Relaxed point defects in Ge4SSe3 (P63mc)

Each is one defect in a periodic cell, named by the atoms that it adds and removes. Nearby atoms may have rearranged, and its site needn't be the most stable one. Unless it was free, the lattice is the bulk crystal's, which may come from another functional.

One Se vacancy (Ge48S12Se35, charge -2), loosely relaxed in r2SCAN+rVV10:
95
Lattice="11.145 6.4346 0 0 12.8691 0 0 0 15.4745" pbc="T T T"
Se 3.743 4.258 1.56
Se 1.866 7.472 1.59
Se 5.605 7.479 1.574
Se 9.32 7.519 1.593
Se 0.043 10.713 1.565
Se 7.42 10.723 1.567
Se 1.911 13.931 1.56
Se 9.282 13.955 1.561
S 0.032 4.271 1.749
S 3.731 10.627 1.715
S 7.525 17.197 1.715
Ge 7.007 13.11 2.626
Ge 4.034 12.823 2.716
Ge 5.775 15.823 2.689
Ge 1.908 3.191 2.911
Ge 3.759 6.394 2.947
Ge 1.892 9.607 2.941
Ge 5.586 9.646 2.906
Ge 0.058 12.861 2.93
Ge 9.304 16.081 2.901
Ge 0.009 6.35 2.977
Ge 7.485 6.436 2.954
Ge 9.372 9.694 2.988
Ge 8.763 12.094 4.44
Ge 5.611 4.959 4.606
Ge 2.162 11.934 4.646
Ge 3.743 14.981 4.848
Ge 0.014 2.232 4.896
Ge 1.788 5.293 4.891
Ge 3.751 8.549 4.912
Ge 7.398 8.539 4.888
Ge 0.024 8.613 4.877
Ge 5.477 11.76 4.92
Ge 7.414 15.095 4.912
Ge 9.322 18.22 4.9
S 0.11 4.223 6.091
S 7.434 4.33 6.078
S 3.671 10.702 6.093
Se 7.44 10.767 6.14
Se 9.266 13.911 6.137
Se 3.788 4.253 6.18
Se 5.593 7.549 6.229
Se 1.916 13.898 6.195
Se 11.132 17.122 6.213
Se 1.838 7.477 6.255
Se 9.293 7.538 6.259
Se 5.575 13.938 6.292
Se 9.274 5.375 9.25
Se 9.27 11.804 9.248
Se 1.845 5.372 9.251
Se 5.556 5.374 9.252
Se 3.691 8.585 9.251
Se 11.127 8.585 9.253
Se 1.837 11.802 9.255
Se 5.556 11.804 9.252
Se 7.415 15.023 9.253
S 3.687 2.158 9.419
S 7.408 8.594 9.418
S 11.119 15.023 9.415
Ge 1.847 3.219 10.618
Ge 5.519 3.218 10.609
Ge 3.688 6.446 10.616
Ge 11.119 6.447 10.616
Ge 7.404 6.473 10.611
Ge 1.804 9.649 10.612
Ge 5.561 9.648 10.615
Ge 9.233 9.652 10.614
Ge 3.686 12.907 10.611
Ge 7.405 12.879 10.612
Ge 11.115 12.908 10.612
Ge 9.283 16.09 10.616
Ge 1.873 1.095 12.602
Ge 3.707 4.27 12.601
Ge 7.416 4.293 12.59
Ge 1.827 7.527 12.594
Ge 5.59 7.528 12.597
Ge 9.259 7.528 12.595
Ge 3.707 10.738 12.59
Ge 7.418 10.708 12.607
Ge 11.13 10.736 12.582
Ge 5.543 13.963 12.591
Ge 9.299 13.964 12.606
Ge 11.137 17.139 12.598
S 3.705 2.152 13.793
S 7.415 8.588 13.79
S 11.131 15.023 13.79
Se 1.825 5.364 13.955
Se 5.56 5.371 13.96
Se 9.254 5.365 13.955
Se 3.696 8.605 13.955
Se 11.128 8.607 13.956
Se 1.845 11.805 13.96
Se 5.539 11.813 13.975
Se 9.274 11.804 13.964
Se 7.4 15.033 13.975

One Se vacancy (Ge48S12Se35, charge -1, atomic moments summing to 0.6 μB), relaxed in r2SCAN+rVV10:
95
Lattice="11.145 6.4346 0 0 12.8691 0 0 0 15.4745" pbc="T T T"
Se 5.594 7.497 1.548
Se 0.031 10.715 1.538
Se 3.738 4.258 1.552
Se 1.863 7.476 1.571
Se 9.314 7.515 1.572
Se 7.437 10.721 1.569
Se 1.911 13.931 1.555
Se 9.284 13.938 1.564
S 3.747 10.683 1.702
S 7.482 17.164 1.707
S 0.037 4.266 1.753
Ge 7.089 13.064 2.659
Ge 5.699 15.875 2.721
Ge 3.919 12.839 2.767
Ge 1.908 3.195 2.925
Ge 3.749 6.405 2.911
Ge 7.469 6.437 2.906
Ge 1.887 9.624 2.896
Ge 5.588 9.664 2.899
Ge 0.042 12.859 2.899
Ge 9.283 16.074 2.886
Ge 0.021 6.34 2.978
Ge 9.38 9.687 2.988
Ge 8.808 12.063 4.475
Ge 5.606 5.063 4.671
Ge 2.05 11.861 4.75
Ge 0.033 2.24 4.906
Ge 1.794 5.295 4.901
Ge 3.761 8.548 4.883
Ge 7.425 8.525 4.868
Ge 0.043 8.597 4.856
Ge 5.528 11.748 4.906
Ge 3.742 15 4.875
Ge 7.446 15.074 4.89
Ge 9.321 18.224 4.869
S 0.108 4.235 6.092
S 7.456 4.315 6.06
S 3.699 10.677 6.085
Se 9.289 13.922 6.144
Se 3.795 4.251 6.21
Se 1.855 7.495 6.243
Se 5.606 7.501 6.195
Se 9.302 7.514 6.243
Se 0.033 10.709 6.184
Se 7.45 10.742 6.153
Se 1.923 13.898 6.227
Se 5.595 13.927 6.264
Se 1.844 5.378 9.251
Se 5.556 5.375 9.258
Se 9.272 5.374 9.254
Se 3.694 8.585 9.254
Se 11.121 8.582 9.252
Se 1.838 11.803 9.26
Se 5.556 11.807 9.252
Se 9.268 11.807 9.25
Se 7.411 15.022 9.251
S 3.688 2.158 9.417
S 7.404 8.592 9.416
S 11.117 15.026 9.418
Ge 1.845 3.22 10.612
Ge 5.519 3.216 10.611
Ge 3.686 6.447 10.62
Ge 11.117 6.448 10.62
Ge 7.402 6.474 10.615
Ge 1.805 9.649 10.615
Ge 5.562 9.651 10.616
Ge 9.232 9.652 10.612
Ge 3.687 12.909 10.613
Ge 7.404 12.881 10.614
Ge 11.114 12.909 10.613
Ge 9.278 16.089 10.618
Ge 1.871 1.098 12.601
Ge 3.704 4.271 12.602
Ge 7.412 4.293 12.596
Ge 1.824 7.53 12.601
Ge 5.586 7.532 12.602
Ge 9.255 7.53 12.601
Ge 3.706 10.741 12.595
Ge 7.414 10.71 12.609
Ge 11.127 10.736 12.584
Ge 5.542 13.964 12.598
Ge 9.296 13.965 12.61
Ge 11.133 17.141 12.603
S 3.702 2.153 13.795
S 7.412 8.59 13.795
S 11.127 15.025 13.797
Se 1.821 5.363 13.955
Se 5.555 5.372 13.962
Se 9.251 5.367 13.96
Se 3.694 8.608 13.96
Se 11.127 8.608 13.958
Se 1.843 11.809 13.961
Se 5.539 11.814 13.978
Se 9.273 11.804 13.965
Se 7.4 15.033 13.979

One Ge vacancy (Ge47S12Se36, charge -2), relaxed in r2SCAN+rVV10:
95
Lattice="11.145 6.4346 0 0 12.8691 0 0 0 15.4745" pbc="T T T"
Se 3.734 4.282 1.522
Se 5.56 7.502 1.533
Se 0.001 10.737 1.533
Se 7.405 10.717 1.524
Se 1.874 13.929 1.522
Se 5.607 13.923 1.543
Se 9.281 13.967 1.519
Se 1.814 7.463 1.567
Se 9.307 7.568 1.564
S 0.045 4.265 1.659
S 7.459 4.311 1.693
S 3.715 10.693 1.695
Ge 1.838 3.233 2.873
Ge 3.718 6.407 2.904
Ge 7.443 6.426 2.907
Ge 1.877 9.651 2.908
Ge 5.563 9.662 2.89
Ge 9.331 9.682 2.936
Ge 3.74 12.812 2.897
Ge 11.142 12.817 2.935
Ge 0.03 12.885 2.903
Ge 7.433 12.872 2.927
Ge 5.64 16.102 2.894
Ge 9.278 16.093 2.889
Ge 5.6 5.345 4.842
Ge 1.88 11.776 4.843
Ge 3.766 14.985 4.833
Ge 0.022 2.275 4.91
Ge 1.751 5.272 4.909
Ge 9.268 5.39 4.864
Ge 3.68 8.579 4.863
Ge 7.418 8.679 4.883
Ge 5.624 11.709 4.897
Ge 7.523 15.006 4.901
Ge 11.054 14.969 4.881
S 7.44 4.318 6.043
S 3.696 10.7 6.043
S 0.123 4.216 6.133
Se 3.76 4.26 6.188
Se 1.828 7.488 6.223
Se 5.571 7.49 6.194
Se 9.285 7.543 6.226
Se 0.013 10.733 6.194
Se 7.399 10.702 6.197
Se 1.912 13.919 6.185
Se 5.599 13.92 6.22
Se 9.293 13.99 6.203
Se 1.862 5.368 9.246
Se 9.285 5.372 9.247
Se 3.703 8.576 9.248
Se 11.14 8.573 9.246
Se 5.565 11.803 9.243
Se 9.278 11.801 9.232
Se 7.418 15.017 9.244
Se 5.566 5.364 9.257
Se 1.852 11.798 9.258
S 3.712 2.144 9.414
S 7.42 8.58 9.407
S 11.139 15.021 9.408
Ge 1.862 3.211 10.604
Ge 5.533 3.207 10.608
Ge 3.693 6.441 10.618
Ge 11.126 6.445 10.617
Ge 7.413 6.474 10.606
Ge 1.811 9.641 10.607
Ge 5.575 9.647 10.603
Ge 9.243 9.651 10.592
Ge 3.701 12.899 10.609
Ge 7.413 12.875 10.606
Ge 11.121 12.901 10.593
Ge 9.289 16.081 10.603
Ge 0.006 4.29 12.555
Ge 3.726 4.262 12.591
Ge 1.842 7.519 12.584
Ge 5.603 7.52 12.592
Ge 9.274 7.522 12.583
Ge 0.007 10.697 12.593
Ge 3.721 10.722 12.562
Ge 7.438 10.696 12.59
Ge 1.89 13.951 12.591
Ge 5.559 13.955 12.587
Ge 9.32 13.955 12.59
Ge 7.439 17.162 12.561
S 3.714 2.147 13.785
S 7.428 8.583 13.782
S 11.143 15.017 13.783
Se 1.835 5.355 13.936
Se 5.579 5.362 13.945
Se 9.267 5.363 13.944
Se 3.705 8.596 13.944
Se 11.141 8.602 13.937
Se 1.864 11.794 13.946
Se 5.552 11.788 13.94
Se 9.293 11.796 13.943
Se 7.429 15.037 13.94

One interstitial S atom (Ge48S13Se36, charge -2), relaxed in r2SCAN+rVV10:
97
Lattice="11.145 6.4346 0 0 12.8691 0 0 0 15.4745" pbc="T T T"
Se 3.723 4.228 1.418
Se 0.055 10.744 1.441
Se 7.383 10.746 1.447
Se 1.855 13.939 1.429
Se 1.852 7.498 1.49
Se 5.572 7.479 1.462
Se 9.294 7.513 1.482
Se 5.562 13.937 1.465
Se 9.285 13.949 1.473
S 0.009 4.29 1.628
S 3.712 10.712 1.611
S 7.434 17.155 1.642
Ge 0.036 0.022 2.821
Ge 1.827 3.189 2.806
Ge 3.727 6.348 2.787
Ge 7.44 6.398 2.845
Ge 5.51 9.653 2.808
Ge 9.276 9.698 2.803
Ge 7.417 12.906 2.835
Ge 5.621 16.063 2.842
Ge 9.324 16.123 2.803
Ge 0.009 6.396 2.851
Ge 1.923 9.664 2.852
Ge 3.712 12.834 2.881
Ge 3.713 8.335 4.696
Ge 10.984 8.722 4.729
Ge 1.809 5.238 4.772
Ge 5.617 5.254 4.786
Ge 9.354 5.436 4.766
Ge 0.092 8.614 4.773
Ge 7.331 8.613 4.773
Ge 9.204 11.861 4.793
Ge 7.602 15.172 4.751
Ge 5.299 11.742 5.175
Ge 2.033 11.901 5.21
Ge 3.777 14.765 5.186
S 7.583 4.398 5.934
S 11.022 10.793 5.941
Se 1.857 7.355 6.095
Se 5.588 7.376 6.103
Se 9.189 7.578 6.102
S 3.708 10.088 6.067
Se 9.417 14.017 6.113
Se 3.717 4.271 6.194
Se 7.403 10.7 6.232
Se 11.134 17.136 6.228
Se 1.383 1.422 6.266
Se 6.078 14.342 6.307
S 3.754 12.782 6.617
Se 1.85 5.377 9.26
Se 5.574 5.372 9.265
Se 9.282 5.381 9.273
Se 3.703 8.568 9.266
Se 11.099 8.594 9.299
Se 1.829 11.804 9.285
Se 5.592 11.811 9.283
Se 9.284 11.808 9.281
Se 7.458 15.028 9.297
S 3.707 2.153 9.422
S 7.428 8.58 9.441
S 11.141 15.015 9.44
Ge 1.857 3.22 10.62
Ge 5.529 3.215 10.616
Ge 3.697 6.446 10.632
Ge 7.408 6.472 10.632
Ge 1.812 9.645 10.627
Ge 5.573 9.648 10.624
Ge 3.694 12.913 10.611
Ge 11.128 12.907 10.632
Ge 9.301 16.095 10.65
Ge 11.116 6.45 10.65
Ge 9.232 9.656 10.651
Ge 7.423 12.886 10.654
Ge 0.007 4.297 12.582
Ge 3.724 4.266 12.596
Ge 1.85 7.524 12.604
Ge 5.606 7.524 12.602
Ge 9.272 7.526 12.608
Ge 0.01 10.701 12.609
Ge 3.724 10.729 12.571
Ge 7.436 10.701 12.609
Ge 1.889 13.957 12.591
Ge 5.563 13.959 12.594
Ge 9.326 13.961 12.611
Ge 7.441 17.162 12.585
S 3.711 2.15 13.778
S 0.006 8.585 13.802
S 7.423 8.586 13.801
Se 1.872 11.81 13.946
Se 5.545 11.8 13.948
Se 0 2.172 13.952
Se 1.842 5.36 13.954
Se 5.577 5.365 13.951
Se 9.267 5.359 13.962
Se 3.713 8.607 13.955
Se 9.292 11.8 13.961
Se 7.426 15.038 13.959

One interstitial Se atom (Ge48S12Se37, charge -2), loosely relaxed in r2SCAN+rVV10:
97
Lattice="11.145 6.4346 0 0 12.8691 0 0 0 15.4745" pbc="T T T"
Se 5.544 3.21 0.053
Se 3.369 4.453 1.687
Se 5.554 7.435 1.672
Se 1.808 7.554 1.676
Se 9.349 7.563 1.672
Se 7.457 10.64 1.671
Se 0.089 10.744 1.671
Se 5.529 13.51 1.66
Se 1.887 13.945 1.682
Se 9.22 13.949 1.654
S 3.68 10.62 1.837
S 11.068 10.728 1.837
S 7.809 17.373 1.77
Ge 5.628 16.1 2.424
Ge 7.544 6.42 3.028
Ge 5.562 9.574 3.016
Ge 7.411 12.763 3.036
Ge 0.063 12.889 3.029
Ge 11.088 12.862 3.008
Ge 9.347 16.16 3.015
Ge 1.751 3.264 3.06
Ge 3.634 6.457 3.063
Ge 1.882 9.645 3.056
Ge 9.314 9.651 3.052
Ge 3.724 12.702 3.054
Ge 3.685 2.135 4.844
Ge 7.418 15.029 4.843
Ge 5.568 5.35 4.859
Ge 1.797 5.344 4.98
Ge 9.251 5.34 4.977
Ge 3.677 8.598 4.985
Ge 7.42 8.566 4.955
Ge 11.113 8.61 4.986
Ge 1.858 11.767 4.997
Ge 5.517 11.759 4.979
Ge 9.276 11.765 4.982
Ge 11.124 15.014 4.955
S 7.394 17.128 6.076
Se 3.726 4.252 6.247
S 3.71 10.723 6.197
S 11.134 10.72 6.191
Se 5.566 13.962 6.236
Se 1.895 1.1 6.28
Se 1.83 7.496 6.344
Se 5.574 7.458 6.274
Se 9.253 7.476 6.344
Se 7.411 10.69 6.335
Se 9.246 13.962 6.274
Se 11.112 17.117 6.345
Se 1.879 5.366 9.165
Se 5.59 5.356 9.19
Se 9.276 5.37 9.19
Se 3.72 8.597 9.167
Se 11.135 8.58 9.169
Se 1.866 11.806 9.17
Se 5.579 11.848 9.176
Se 9.303 11.804 9.169
Se 7.431 15.031 9.199
S 3.733 2.158 9.344
S 0.023 8.59 9.317
S 7.445 8.597 9.316
Ge 1.871 3.234 10.509
Ge 11.143 6.447 10.536
Ge 3.707 6.452 10.517
Ge 7.413 6.496 10.531
Ge 5.595 9.628 10.539
Ge 1.824 9.65 10.52
Ge 9.252 9.653 10.521
Ge 3.713 12.911 10.525
Ge 7.439 12.878 10.531
Ge 9.321 16.07 10.529
Ge 5.54 3.218 10.559
Ge 11.109 12.933 10.56
Ge 1.875 1.087 12.394
Ge 5.621 7.534 12.404
Ge 9.308 13.985 12.401
Ge 0.021 4.292 12.458
Ge 3.709 4.28 12.48
Ge 1.869 7.536 12.478
Ge 9.28 7.533 12.49
Ge 0.019 10.695 12.49
Ge 3.73 10.736 12.461
Ge 7.462 10.716 12.48
Ge 5.579 13.944 12.499
Ge 7.467 17.175 12.495
S 3.641 2.112 13.598
S 0.008 8.573 13.646
S 7.431 8.596 13.651
Se 0.012 2.164 13.822
Se 1.835 5.377 13.839
Se 5.583 5.452 13.813
Se 3.737 8.613 13.817
Se 1.869 11.82 13.811
Se 5.563 11.78 13.843
Se 9.314 11.818 13.802
Se 7.497 15.012 13.85
Se 9.297 5.376 13.855

One interstitial Ge atom (Ge49S12Se36, charge +2), relaxed in r2SCAN+rVV10:
97
Lattice="11.145 6.4346 0 0 12.8691 0 0 0 15.4745" pbc="T T T"
Se 1.871 7.492 1.531
Se 5.546 7.527 1.534
Se 9.257 7.491 1.52
Se 7.428 10.735 1.535
Se 9.294 13.903 1.525
Se 11.12 17.136 1.522
Se 1.817 13.914 1.551
Se 5.556 13.951 1.648
S 0.002 4.252 1.695
Se 3.719 4.269 1.651
S 3.691 10.731 1.697
S 7.323 17.093 1.731
Ge 1.761 3.165 2.941
Ge 0.026 6.375 2.881
Ge 3.724 6.506 2.942
Ge 7.406 6.456 2.883
Ge 1.871 9.648 2.878
Ge 9.307 9.645 2.88
Ge 5.545 9.689 2.893
Ge 3.63 12.788 2.931
Ge 7.508 12.828 2.936
Ge 9.297 16.037 2.886
Ge 11.098 19.268 2.894
Ge 5.581 16.074 3.102
Ge 1.817 5.336 4.897
Ge 5.576 5.342 4.936
Ge 9.233 5.334 4.88
Ge 3.695 8.609 4.894
Ge 7.408 8.574 4.856
Ge 11.115 8.586 4.897
Ge 1.844 11.769 4.886
Ge 5.525 11.779 4.896
Ge 9.306 11.764 4.892
Ge 3.689 14.995 4.921
Ge 7.416 15.023 4.949
Ge 11.134 14.992 4.858
S 3.684 10.712 6.08
S 11.126 10.698 6.087
S 7.429 17.155 6.117
Se 1.839 7.512 6.236
Se 5.575 7.54 6.247
Se 9.257 7.504 6.229
Se 7.428 10.691 6.226
Se 11.13 17.119 6.223
Se 3.691 4.268 6.267
Se 1.834 13.92 6.255
Se 5.55 13.921 6.281
Se 9.328 13.914 6.251
Se 1.87 5.373 9.226
Se 5.586 5.381 9.224
Se 9.316 5.388 9.234
Se 3.71 8.597 9.232
Se 11.138 8.584 9.243
Se 1.853 11.801 9.249
Se 5.581 11.811 9.219
Se 9.302 11.801 9.24
Se 7.446 15.025 9.214
S 3.708 2.149 9.386
S 0.013 8.581 9.395
S 7.427 8.607 9.388
Ge 0.005 0.02 10.605
Ge 1.874 3.213 10.582
Ge 5.544 3.216 10.565
Ge 0.009 6.469 10.572
Ge 3.718 6.452 10.575
Ge 7.431 6.48 10.572
Ge 1.828 9.646 10.601
Ge 5.587 9.659 10.57
Ge 9.255 9.651 10.597
Ge 3.717 12.912 10.582
Ge 7.424 12.889 10.568
Ge 9.306 16.092 10.568
Ge 3.711 4.295 12.53
Ge 7.48 4.325 12.498
Ge 5.632 7.682 12.521
Ge 5.568 13.933 12.533
Ge 9.466 13.895 12.509
Ge 0.034 4.28 12.557
Ge 1.888 7.515 12.572
Ge 9.271 7.532 12.584
Ge 0.006 10.689 12.581
Ge 7.457 10.748 12.569
Ge 3.723 10.755 12.557
Ge 1.808 13.901 12.58
S 3.758 2.179 13.768
S 0.032 8.557 13.757
S 7.433 8.636 13.758
Se -0.001 2.158 13.94
Se 1.872 5.349 13.933
Se 5.592 5.424 13.861
Se 9.265 5.355 13.933
Se 3.742 8.625 13.919
Se 1.85 11.786 13.939
Se 5.565 11.822 13.935
Se 9.33 11.811 13.918
Se 7.491 15.02 13.858
Ge 5.578 16.087 15.405
